Relaxed crystal structures

SrFe2(P2O7)2 (P-1), relaxed in r2SCAN+U+rVV10:
{"group": "P-1", "cell": {"a": 4.786, "b": 7.146, "c": 7.774, "alpha": 90.09, "beta": 87.84, "gamma": 72.3}, "sites": [["Sr", "1a", 0, 0, 0], ["Fe", "1b", 0, 0, 0.5], ["Fe", "1e", 0.5, 0.5, 0], ["P", "2i", 0.0443, 0.3756, 0.2429], ["P", "2i", 0.3799, 0.2337, 0.6989], ["O", "2i", 0.0956, 0.1858, 0.3386], ["O", "2i", 0.103, 0.6461, 0.9254], ["O", "2i", 0.1774, 0.1043, 0.7069], ["O", "2i", 0.1839, 0.4515, 0.6499], ["O", "2i", 0.325, 0.427, 0.2114], ["O", "2i", 0.3857, 0.8158, 0.4416], ["O", "2i", 0.4961, 0.241, 0.8807]]}

ZnFeSi2O6 (C2/c), relaxed in r2SCAN+U+rVV10:
{"group": "C2/c", "cell": {"a": 9.747, "b": 9.295, "c": 5.267, "beta": 110.87}, "sites": [["Zn", "4e", 0, 0.238, 0.25], ["Fe", "4e", 0, 0.8992, 0.25], ["Si", "8f", 0.1955, 0.4157, 0.7313], ["O", "8f", 0.1204, 0.263, 0.6209], ["O", "8f", 0.1251, 0.087, 0.1498], ["O", "8f", 0.1437, 0.4699, 0.9783]]}

Bi2FeO6 (P321), relaxed in r2SCAN+U+rVV10:
{"group": "P321", "cell": {"a": 9.019, "c": 4.902}, "sites": [["Bi", "3e", 0.3715, 0, 0], ["Bi", "3f", 0.7053, 0, 0.5], ["Fe", "1a", 0, 0, 0], ["Fe", "2d", "1/3", "2/3", 0.5002], ["O", "6g", 0.089, 0.2101, 0.2296], ["O", "6g", 0.124, 0.5911, 0.2762], ["O", "6g", 0.2264, 0.4522, 0.7269]]}

Cu3MgFe2O8 (R-3m), relaxed in r2SCAN+U+rVV10:
{"group": "R-3m", "cell": {"a": 5.848, "c": 14.289}, "sites": [["Cu", "9d", 0.5, 0, 0.5], ["Mg", "3a", 0, 0, 0], ["Fe", "6c", 0, 0, 0.3793], ["O", "6c", 0, 0, 0.2477], ["O", "18h", 0.158, 0.842, 0.0889]]}
